Relaxed structures from a DFT study of an adlayer of (CH3)3CN on N-terminated ε-TaN(10-11)

They can include metastable forms and reference structures, such as a clean host or a free molecule. Learned potentials proposed many of the starting structures, and made any amorphous part.

A slab (C24H54N90Ta84), relaxed in rev-vdW-DF2 with the first 98 atoms held:
252
Lattice="14.9646 0 0 -5.2147 13.088 0 0 0 27.5" pbc="T T F"
N 11.251 1.442 6
N 1.955 3.312 6
N 7.623 5.182 6
N -1.673 7.051 6
N 3.996 8.921 6
N 9.664 10.791 6
N 0.368 12.661 6
Ta 7.607 0.112 6.553
Ta 13.276 1.981 6.553
Ta 3.98 3.851 6.553
Ta 9.648 5.721 6.553
Ta 0.352 7.59 6.553
Ta 6.02 9.46 6.553
Ta -3.276 11.33 6.553
N 3.023 0.073 6.961
Ta 1.599 1.541 6.961
N 8.692 1.943 6.961
Ta 7.267 3.411 6.961
N -0.604 3.812 6.961
Ta -2.029 5.281 6.961
N 5.064 5.682 6.961
Ta 3.64 7.15 6.961
N 10.732 7.552 6.961
Ta 9.308 9.02 6.961
N 1.436 9.422 6.961
Ta 0.012 10.89 6.961
N 7.105 11.291 6.961
Ta 5.68 12.76 6.961
Ta 4.886 1.101 7.369
Ta 10.555 2.971 7.369
Ta 1.259 4.841 7.369
Ta 6.927 6.711 7.369
Ta -2.369 8.58 7.369
Ta 3.3 10.45 7.369
Ta 8.968 12.32 7.369
N -0.182 1.239 7.922
N 5.487 3.109 7.922
N 11.155 4.979 7.922
N 1.859 6.848 7.922
N 7.527 8.718 7.922
N -1.769 10.588 7.922
N 3.9 12.457 7.922
N 6.716 0.673 8.447
N 12.385 2.542 8.447
N 3.089 4.412 8.447
N 8.757 6.282 8.447
N -0.539 8.151 8.447
N 5.129 10.021 8.447
N -4.167 11.891 8.447
Ta 8.741 1.212 9
Ta -0.555 3.081 9
Ta 5.113 4.951 9
Ta 10.782 6.821 9
Ta 1.486 8.69 9
Ta 7.154 10.56 9
Ta -2.142 12.43 9
Ta 12.029 0.772 9.408
N 4.157 1.173 9.408
Ta 2.733 2.641 9.408
N 9.826 3.043 9.408
Ta 8.401 4.511 9.408
N 0.529 4.912 9.408
Ta -0.895 6.381 9.408
N 6.198 6.782 9.408
Ta 4.773 8.251 9.408
N -3.098 8.652 9.408
Ta 10.442 10.12 9.408
N 2.57 10.521 9.408
Ta 1.146 11.99 9.408
N 8.239 12.391 9.408
Ta 0.352 0.332 9.816
Ta 6.02 2.201 9.816
Ta 11.689 4.071 9.816
Ta 2.393 5.941 9.816
Ta 8.061 7.811 9.816
Ta -1.235 9.68 9.816
Ta 4.433 11.55 9.816
N 10.248 0.469 10.369
N 0.952 2.339 10.369
N 6.62 4.209 10.369
N 12.289 6.078 10.369
N 2.993 7.948 10.369
N 8.661 9.818 10.369
N -0.635 11.688 10.369
N 7.85 1.772 10.894
N -1.446 3.642 10.894
N 4.223 5.512 10.894
N 9.891 7.382 10.894
N 0.595 9.251 10.894
N 6.263 11.121 10.894
N -3.033 12.991 10.894
Ta 4.206 0.442 11.447
Ta 9.875 2.312 11.447
Ta 0.579 4.181 11.447
Ta 6.247 6.051 11.447
Ta -3.049 7.921 11.447
Ta 2.619 9.79 11.447
Ta 8.288 11.66 11.447
Ta 7.509 0 11.846
N 14.592 0.405 11.865
Ta 13.167 1.87 11.858
N 5.289 2.278 11.861
Ta 3.865 3.74 11.855
N 10.966 4.144 11.871
Ta 9.542 5.61 11.858
N 1.669 6.001 11.864
Ta 0.247 7.473 11.851
N 7.329 7.894 11.863
Ta 5.9 9.35 11.859
N -1.96 9.742 11.869
Ta -3.379 11.213 11.856
N 3.713 11.626 11.868
Ta 1.48 1.437 12.278
Ta 7.142 3.316 12.272
Ta 12.814 5.175 12.275
Ta 3.517 7.043 12.27
Ta 9.183 8.921 12.275
Ta -0.106 10.776 12.285
Ta 5.568 12.663 12.271
N 11.381 1.584 12.793
N 2.087 3.438 12.802
N 7.75 5.334 12.785
N -1.544 7.179 12.795
N 4.109 9.057 12.798
N 9.799 10.927 12.788
N 0.53 12.799 12.801
N 3.328 0.963 13.295
N 8.989 2.852 13.273
N -0.309 4.702 13.298
N 5.368 6.591 13.301
N 11.026 8.447 13.288
N 1.723 10.313 13.334
N 7.414 12.182 13.299
Ta 5.414 1.573 13.916
Ta 11.073 3.382 13.939
Ta 1.796 5.237 13.926
Ta 7.459 7.153 13.921
Ta -1.847 8.987 13.923
Ta 9.517 12.738 13.922
Ta 3.809 10.925 13.952
Ta 1.305 8.499 14.244
N 0.748 1.555 14.319
N 6.406 3.468 14.328
N 12.069 5.29 14.319
N 2.765 7.128 14.289
N 8.445 9.051 14.322
N -0.82 10.889 14.341
N 4.832 12.792 14.3
Ta 8.624 1.129 14.363
Ta -0.702 2.956 14.371
Ta 4.965 4.87 14.39
Ta 10.644 6.717 14.364
Ta 6.995 10.452 14.38
Ta -2.26 12.306 14.365
Ta 8.373 4.38 14.632
Ta 1.112 11.955 14.608
Ta 12.009 0.588 14.669
Ta 2.718 2.437 14.692
Ta -0.943 6.169 14.682
Ta 4.706 8.12 14.66
Ta 10.415 9.954 14.662
N 6.834 0.712 15.169
N 12.495 2.484 15.2
N 3.199 4.355 15.184
N 8.865 6.248 15.195
N -0.398 8.083 15.157
N 5.216 10.002 15.195
N -4.04 11.845 15.181
N 9.182 2.844 15.72
N 3.445 0.861 15.802
N -0.164 4.649 15.797
N 5.375 6.558 15.793
N 11.176 8.415 15.776
N 7.433 12.149 15.825
H -0.895 11.506 16.831
H 0.654 2.303 16.932
H 2.081 3.42 16.895
H 11.906 6.047 16.934
H -1.604 7.131 16.861
H 0.507 12.67 16.864
H 10.855 1.169 17.024
H 8.304 9.881 17.005
H 11.297 3.696 17.146
H 9.649 11.076 17.071
C 3.779 0.523 17.213
H 9.181 0.554 17.209
C 9.362 2.724 17.184
C 0.172 4.407 17.222
H 1.771 5.865 17.215
C 11.486 8.166 17.203
H 5.314 2.042 17.278
C 5.363 6.585 17.279
H -1.803 9.539 17.28
C 7.662 11.935 17.269
C -0.475 12.405 17.307
H 14.383 0.4 17.391
C 1.107 3.208 17.368
H 5.615 4.428 17.436
C -2.577 6.945 17.351
H 3.336 7.405 17.371
H 7.051 7.952 17.383
H 4.627 8.65 17.416
H -3.249 12.421 17.45
C 9.89 1.337 17.53
H 7.281 2.188 17.461
H 9.926 4.799 17.472
H 7.508 6.243 17.472
H 9.641 7.047 17.474
C 8.665 10.805 17.486
H 13.412 3.142 17.596
H 3.929 4.974 17.558
H 6.046 10.511 17.596
C 10.338 3.797 17.672
H 7.623 3.931 17.675
H -3.368 10.284 17.72
H 5.527 12.189 17.732
H 12.75 0.966 17.826
C 4.962 5.217 17.839
C 0.869 5.644 17.805
H 0.218 6.529 17.781
C 6.753 6.974 17.792
C 4.341 7.639 17.755
C -2.757 9.376 17.806
C 13.448 0.122 17.904
C 4.449 1.729 17.877
H 3.755 2.576 17.949
C 8.001 2.914 17.861
C 2.501 0.133 17.979
C -1.086 4.04 18.025
H -1.826 4.839 18.026
C 10.199 7.845 17.982
C 6.35 11.504 17.952
H 1.822 0.983 18.08
H 9.546 8.715 18.065
H 1.306 3.003 18.432
H -2.363 6.752 18.413
H -0.273 12.152 18.36
H 10.06 1.221 18.613
H 8.792 10.6 18.561
H 10.516 3.707 18.756
H 1.173 5.466 18.85
H 4.796 1.482 18.893
H 5.048 5.202 18.938
H 6.758 7.037 18.892
H 4.283 7.668 18.856
H -2.539 9.208 18.874
H 8.079 2.776 18.952
H 10.453 7.51 19
H 6.496 11.462 19.044
H -2.451 12.869 18.99
H 8.46 13.049 18.971
H -0.809 3.825 19.069

A slab (C28H63N91Ta84), relaxed in rev-vdW-DF2 with the first 98 atoms held:
266
Lattice="14.9646 0 0 -5.2147 13.088 0 0 0 27.5" pbc="T T F"
N 11.251 1.442 6
N 1.955 3.312 6
N 7.623 5.182 6
N -1.673 7.051 6
N 3.996 8.921 6
N 9.664 10.791 6
N 0.368 12.661 6
Ta 7.607 0.112 6.553
Ta 13.276 1.981 6.553
Ta 3.98 3.851 6.553
Ta 9.648 5.721 6.553
Ta 0.352 7.59 6.553
Ta 6.02 9.46 6.553
Ta -3.276 11.33 6.553
N 3.023 0.073 6.961
Ta 1.599 1.541 6.961
N 8.692 1.943 6.961
Ta 7.267 3.411 6.961
N -0.604 3.812 6.961
Ta -2.029 5.281 6.961
N 5.064 5.682 6.961
Ta 3.64 7.15 6.961
N 10.732 7.552 6.961
Ta 9.308 9.02 6.961
N 1.436 9.422 6.961
Ta 0.012 10.89 6.961
N 7.105 11.291 6.961
Ta 5.68 12.76 6.961
Ta 4.886 1.101 7.369
Ta 10.555 2.971 7.369
Ta 1.259 4.841 7.369
Ta 6.927 6.711 7.369
Ta -2.369 8.58 7.369
Ta 3.3 10.45 7.369
Ta 8.968 12.32 7.369
N -0.182 1.239 7.922
N 5.487 3.109 7.922
N 11.155 4.979 7.922
N 1.859 6.848 7.922
N 7.527 8.718 7.922
N -1.769 10.588 7.922
N 3.9 12.457 7.922
N 6.716 0.673 8.447
N 12.385 2.542 8.447
N 3.089 4.412 8.447
N 8.757 6.282 8.447
N -0.539 8.151 8.447
N 5.129 10.021 8.447
N -4.167 11.891 8.447
Ta 8.741 1.212 9
Ta -0.555 3.081 9
Ta 5.113 4.951 9
Ta 10.782 6.821 9
Ta 1.486 8.69 9
Ta 7.154 10.56 9
Ta -2.142 12.43 9
Ta 12.029 0.772 9.408
N 4.157 1.173 9.408
Ta 2.733 2.641 9.408
N 9.826 3.043 9.408
Ta 8.401 4.511 9.408
N 0.529 4.912 9.408
Ta -0.895 6.381 9.408
N 6.198 6.782 9.408
Ta 4.773 8.251 9.408
N -3.098 8.652 9.408
Ta 10.442 10.12 9.408
N 2.57 10.521 9.408
Ta 1.146 11.99 9.408
N 8.239 12.391 9.408
Ta 0.352 0.332 9.816
Ta 6.02 2.201 9.816
Ta 11.689 4.071 9.816
Ta 2.393 5.941 9.816
Ta 8.061 7.811 9.816
Ta -1.235 9.68 9.816
Ta 4.433 11.55 9.816
N 10.248 0.469 10.369
N 0.952 2.339 10.369
N 6.62 4.209 10.369
N 12.289 6.078 10.369
N 2.993 7.948 10.369
N 8.661 9.818 10.369
N -0.635 11.688 10.369
N 7.85 1.772 10.894
N -1.446 3.642 10.894
N 4.223 5.512 10.894
N 9.891 7.382 10.894
N 0.595 9.251 10.894
N 6.263 11.121 10.894
N -3.033 12.991 10.894
Ta 4.206 0.442 11.447
Ta 9.875 2.312 11.447
Ta 0.579 4.181 11.447
Ta 6.247 6.051 11.447
Ta -3.049 7.921 11.447
Ta 2.619 9.79 11.447
Ta 8.288 11.66 11.447
Ta 7.497 -0.001 11.854
N 14.59 0.406 11.864
Ta 13.165 1.869 11.854
N 5.294 2.275 11.864
Ta 3.869 3.738 11.855
N 10.962 4.145 11.864
Ta 9.538 5.608 11.854
N 1.666 6.015 11.864
Ta 0.242 7.478 11.854
N 7.335 7.884 11.864
Ta 5.911 9.348 11.855
N -1.962 9.754 11.864
Ta -3.386 11.217 11.855
N 3.707 11.624 11.864
Ta 1.478 1.439 12.277
Ta 7.146 3.309 12.277
Ta 12.815 5.179 12.277
Ta 3.519 7.048 12.277
Ta 9.187 8.918 12.277
Ta -0.109 10.788 12.277
Ta 5.559 12.657 12.277
N 11.382 1.579 12.79
N 2.086 3.448 12.79
N 7.755 5.318 12.79
N -1.541 7.187 12.79
N 4.127 9.057 12.79
N 9.795 10.927 12.79
N 0.499 12.796 12.789
N 3.327 0.97 13.298
N 8.995 2.84 13.297
N -0.3 4.709 13.297
N 5.368 6.579 13.297
N 11.037 8.449 13.297
N 1.74 10.319 13.297
N 7.409 12.188 13.298
Ta 5.428 1.518 13.924
Ta 11.095 3.389 13.925
Ta 1.8 5.258 13.924
Ta 7.468 7.128 13.925
Ta -1.828 8.998 13.924
Ta 3.84 10.867 13.925
Ta 9.509 12.737 13.925
N 0.735 1.561 14.309
N 6.404 3.431 14.309
N 12.073 5.301 14.309
N 2.777 7.17 14.309
N 8.444 9.04 14.309
N -0.851 10.909 14.309
N 4.817 12.779 14.309
Ta 8.6 1.103 14.367
Ta -0.697 2.972 14.367
Ta 4.972 4.842 14.367
Ta 10.64 6.712 14.366
Ta 1.345 8.582 14.366
Ta 7.013 10.452 14.367
Ta -2.283 12.321 14.366
Ta 11.995 0.593 14.676
Ta 2.699 2.462 14.676
Ta 8.368 4.333 14.675
Ta -0.928 6.202 14.674
Ta 4.74 8.072 14.675
Ta 10.408 9.942 14.675
Ta 1.111 11.812 14.675
N 6.828 0.63 15.185
N 12.496 2.5 15.186
N 3.2 4.369 15.185
N 8.869 6.239 15.186
N -0.428 8.109 15.185
N 5.241 9.979 15.186
N -4.055 11.848 15.186
N 3.361 0.927 15.821
N 9.035 2.794 15.818
N -0.261 4.666 15.818
N 5.407 6.536 15.818
N 11.073 8.405 15.818
N 1.778 10.274 15.818
N 7.446 12.143 15.82
H 9.841 0.447 16.932
H 11.24 1.591 16.896
H 0.558 2.327 16.936
H 1.95 3.477 16.898
H 6.218 4.193 16.934
H 7.615 5.339 16.899
H 11.878 6.057 16.934
H -1.688 7.202 16.898
H 2.587 7.933 16.935
H 3.984 9.079 16.903
H 8.259 9.804 16.936
H 9.654 10.953 16.901
H -1.054 11.667 16.936
H 0.349 12.807 16.892
C 3.649 0.666 17.248
C 9.322 2.533 17.245
C 0.027 4.409 17.246
C 5.693 6.276 17.247
C 11.358 8.143 17.246
C 2.063 10.016 17.247
C 7.732 11.887 17.248
H 14.517 0.284 17.328
H 5.228 2.141 17.324
H 10.896 4.012 17.329
H 1.593 5.899 17.323
H 7.26 7.764 17.328
H -2.031 9.62 17.328
H 3.634 11.499 17.331
C 10.279 1.354 17.38
C 0.99 3.236 17.383
C 6.654 5.1 17.383
C -2.649 6.964 17.381
C 3.022 8.84 17.385
C 8.694 10.712 17.385
C -0.612 12.573 17.381
H 7.564 1.275 17.492
H 13.24 3.144 17.496
H 3.938 5.015 17.491
H 9.599 6.888 17.493
H 0.307 8.755 17.495
H 5.981 10.623 17.497
H -3.325 12.501 17.497
C 13.602 0.031 17.885
H 12.934 0.901 17.871
C 4.313 1.893 17.883
H 3.65 2.768 17.87
C 9.981 3.761 17.884
H 9.315 4.633 17.87
C 0.68 5.643 17.882
H 0.009 6.51 17.869
C 6.348 7.506 17.886
H 5.677 8.375 17.878
C -2.946 9.371 17.885
H -3.611 10.244 17.871
C 2.718 11.247 17.885
H 2.052 12.118 17.869
C 2.371 0.26 18.005
C 8.042 2.125 17.999
C -1.249 3.996 18.002
C 4.415 5.864 18
C 10.079 7.736 18
C 0.784 9.607 18
C 6.455 11.475 18.003
H 1.648 1.073 18.067
H 7.317 2.937 18.055
H 12.987 4.805 18.059
H 3.689 6.675 18.058
H 9.356 8.549 18.06
H 0.057 10.418 18.054
H 5.726 12.283 18.06
H 10.486 1.144 18.441
H 1.198 3.029 18.445
H 6.86 4.89 18.443
H -2.443 6.754 18.442
H 3.226 8.629 18.446
H 8.9 10.503 18.446
H -0.401 12.364 18.441
H 4.593 1.691 18.93
H 10.258 3.557 18.932
H 0.962 5.442 18.929
H 6.63 7.301 18.932
H -2.669 9.167 18.932
H 2.994 11.045 18.933
H 8.667 12.917 18.932
H 8.301 1.824 19.027
H -0.987 3.698 19.03
H 4.675 5.563 19.028
H 10.34 7.434 19.028
H 1.043 9.311 19.03
H 6.717 11.177 19.032
H -2.582 13.043 19.031

A slab (C28H63N91Ta84), relaxed in rev-vdW-DF2 with the first 98 atoms held:
266
Lattice="14.9646 0 0 -5.2147 13.088 0 0 0 27.5" pbc="T T F"
N 11.251 1.442 6
N 1.955 3.312 6
N 7.623 5.182 6
N -1.673 7.051 6
N 3.996 8.921 6
N 9.664 10.791 6
N 0.368 12.661 6
Ta 7.607 0.112 6.553
Ta 13.276 1.981 6.553
Ta 3.98 3.851 6.553
Ta 9.648 5.721 6.553
Ta 0.352 7.59 6.553
Ta 6.02 9.46 6.553
Ta -3.276 11.33 6.553
N 3.023 0.073 6.961
Ta 1.599 1.541 6.961
N 8.692 1.943 6.961
Ta 7.267 3.411 6.961
N -0.604 3.812 6.961
Ta -2.029 5.281 6.961
N 5.064 5.682 6.961
Ta 3.64 7.15 6.961
N 10.732 7.552 6.961
Ta 9.308 9.02 6.961
N 1.436 9.422 6.961
Ta 0.012 10.89 6.961
N 7.105 11.291 6.961
Ta 5.68 12.76 6.961
Ta 4.886 1.101 7.369
Ta 10.555 2.971 7.369
Ta 1.259 4.841 7.369
Ta 6.927 6.711 7.369
Ta -2.369 8.58 7.369
Ta 3.3 10.45 7.369
Ta 8.968 12.32 7.369
N -0.182 1.239 7.922
N 5.487 3.109 7.922
N 11.155 4.979 7.922
N 1.859 6.848 7.922
N 7.527 8.718 7.922
N -1.769 10.588 7.922
N 3.9 12.457 7.922
N 6.716 0.673 8.447
N 12.385 2.542 8.447
N 3.089 4.412 8.447
N 8.757 6.282 8.447
N -0.539 8.151 8.447
N 5.129 10.021 8.447
N -4.167 11.891 8.447
Ta 8.741 1.212 9
Ta -0.555 3.081 9
Ta 5.113 4.951 9
Ta 10.782 6.821 9
Ta 1.486 8.69 9
Ta 7.154 10.56 9
Ta -2.142 12.43 9
Ta 12.029 0.772 9.408
N 4.157 1.173 9.408
Ta 2.733 2.641 9.408
N 9.826 3.043 9.408
Ta 8.401 4.511 9.408
N 0.529 4.912 9.408
Ta -0.895 6.381 9.408
N 6.198 6.782 9.408
Ta 4.773 8.251 9.408
N -3.098 8.652 9.408
Ta 10.442 10.12 9.408
N 2.57 10.521 9.408
Ta 1.146 11.99 9.408
N 8.239 12.391 9.408
Ta 0.352 0.332 9.816
Ta 6.02 2.201 9.816
Ta 11.689 4.071 9.816
Ta 2.393 5.941 9.816
Ta 8.061 7.811 9.816
Ta -1.235 9.68 9.816
Ta 4.433 11.55 9.816
N 10.248 0.469 10.369
N 0.952 2.339 10.369
N 6.62 4.209 10.369
N 12.289 6.078 10.369
N 2.993 7.948 10.369
N 8.661 9.818 10.369
N -0.635 11.688 10.369
N 7.85 1.772 10.894
N -1.446 3.642 10.894
N 4.223 5.512 10.894
N 9.891 7.382 10.894
N 0.595 9.251 10.894
N 6.263 11.121 10.894
N -3.033 12.991 10.894
Ta 4.206 0.442 11.447
Ta 9.875 2.312 11.447
Ta 0.579 4.181 11.447
Ta 6.247 6.051 11.447
Ta -3.049 7.921 11.447
Ta 2.619 9.79 11.447
Ta 8.288 11.66 11.447
Ta 7.498 -0.001 11.855
N 14.591 0.405 11.866
Ta 13.167 1.868 11.854
N 5.294 2.276 11.864
Ta 3.869 3.738 11.854
N 10.962 4.146 11.863
Ta 9.537 5.609 11.855
N 1.667 6.014 11.865
Ta 0.243 7.478 11.855
N 7.335 7.884 11.866
Ta 5.911 9.347 11.854
N -1.962 9.755 11.863
Ta -3.387 11.217 11.855
N 3.707 11.624 11.864
Ta 1.478 1.439 12.277
Ta 7.147 3.309 12.277
Ta 12.815 5.179 12.276
Ta 3.518 7.048 12.276
Ta 9.188 8.918 12.278
Ta -0.109 10.788 12.276
Ta 5.559 12.657 12.276
N 11.383 1.579 12.789
N 2.086 3.448 12.791
N 7.754 5.318 12.792
N -1.541 7.188 12.789
N 4.128 9.057 12.79
N 9.795 10.927 12.792
N 0.499 12.797 12.79
N 3.328 0.971 13.297
N 8.997 2.84 13.299
N -0.302 4.71 13.295
N 5.367 6.58 13.295
N 11.038 8.449 13.299
N 1.741 10.319 13.297
N 7.407 12.189 13.294
Ta 5.428 1.52 13.925
Ta 11.098 3.39 13.922
Ta 1.797 5.257 13.926
Ta 7.466 7.127 13.927
Ta -1.825 9 13.923
Ta 3.84 10.868 13.924
Ta 9.505 12.735 13.928
N 0.735 1.56 14.311
N 6.404 3.431 14.31
N 12.075 5.302 14.308
N 2.777 7.17 14.31
N 8.444 9.04 14.311
N -0.85 10.911 14.309
N 4.819 12.78 14.309
Ta 8.601 1.102 14.366
Ta -0.693 2.975 14.366
Ta 4.973 4.843 14.365
Ta 10.64 6.711 14.365
Ta 1.347 8.582 14.367
Ta 7.015 10.453 14.365
Ta -2.283 12.32 14.365
Ta 11.995 0.6 14.67
Ta 2.701 2.462 14.675
Ta 8.37 4.329 14.679
Ta -0.928 6.207 14.671
Ta 4.74 8.076 14.672
Ta 10.411 9.937 14.678
Ta 1.113 11.812 14.675
N 6.827 0.63 15.187
N 12.498 2.503 15.186
N 3.205 4.37 15.183
N 8.87 6.238 15.185
N -0.428 8.111 15.188
N 5.245 9.981 15.184
N -4.052 11.847 15.183
N 3.368 0.926 15.818
N 9.017 2.795 15.827
N -0.235 4.668 15.806
N 5.435 6.537 15.806
N 11.058 8.404 15.827
N 1.781 10.275 15.818
N 7.487 12.148 15.801
H 9.763 0.417 16.929
H 11.191 1.524 16.866
H 0.619 2.353 16.932
H 1.993 3.526 16.918
H 6.28 4.217 16.94
H 7.661 5.382 16.923
H 11.8 6.026 16.937
H -1.734 7.13 16.871
H 2.574 7.925 16.929
H 3.98 9.061 16.884
H 8.365 9.848 16.936
H 9.727 11.034 16.937
H -1.06 11.66 16.942
H 0.35 12.791 16.894
C 3.655 0.665 17.246
C 0.05 4.424 17.238
C 5.72 6.293 17.238
C 2.069 10.012 17.245
C 7.77 11.912 17.236
H 14.5 0.366 17.306
H 5.234 2.143 17.316
C 9.306 2.517 17.25
H 10.931 3.941 17.339
H 1.594 5.935 17.317
H 7.254 7.818 17.303
C 11.346 8.128 17.251
H -2 9.56 17.332
H 3.663 11.47 17.332
C 10.232 1.312 17.368
C 1.031 3.268 17.388
C 6.696 5.132 17.392
C -2.695 6.922 17.372
C 3.02 8.828 17.375
C 8.762 10.767 17.397
C -0.613 12.566 17.382
H 7.503 1.326 17.485
H 13.297 3.116 17.501
H 4.002 4.987 17.507
H 9.541 6.937 17.488
H 0.301 8.772 17.49
H 6.077 10.574 17.509
H -3.328 12.512 17.497
H -0.001 6.53 17.849
C 13.598 0.08 17.867
H 12.899 0.925 17.857
C 4.325 1.89 17.881
H 3.66 2.763 17.878
C 10.004 3.723 17.891
H 9.368 4.617 17.871
C 0.681 5.67 17.872
C 6.354 7.539 17.87
H 5.663 8.391 17.869
C -2.921 9.335 17.89
H -3.562 10.226 17.879
C 2.739 11.236 17.882
H 2.085 12.117 17.855
C 2.375 0.268 18.004
C 8.025 2.135 18.014
C -1.225 3.997 17.986
H 12.986 4.784 18.004
C 4.444 5.871 17.988
H 3.69 6.659 18
C 10.063 7.748 18.015
C 0.792 9.61 18.003
C 6.495 11.475 17.979
H 5.725 12.246 17.969
H 1.658 1.086 18.067
H 7.338 2.974 18.121
H 9.375 8.588 18.116
H 0.077 10.429 18.076
H 10.456 1.097 18.424
H -2.473 6.711 18.43
H 3.234 8.616 18.434
H -0.403 12.362 18.444
H 1.225 3.059 18.452
H 6.887 4.928 18.457
H 8.945 10.56 18.463
H 4.614 1.682 18.924
H 10.268 3.512 18.94
H 0.958 5.479 18.921
H 6.652 7.341 18.913
H -2.648 9.121 18.936
H 3.004 11.035 18.933
H 8.675 12.978 18.913
H 8.292 1.783 19.024
H -0.972 3.739 19.028
H 4.695 5.62 19.031
H 10.328 7.402 19.027
H 1.056 9.295 19.026
H 6.741 11.246 19.029
H -2.579 13.051 19.03
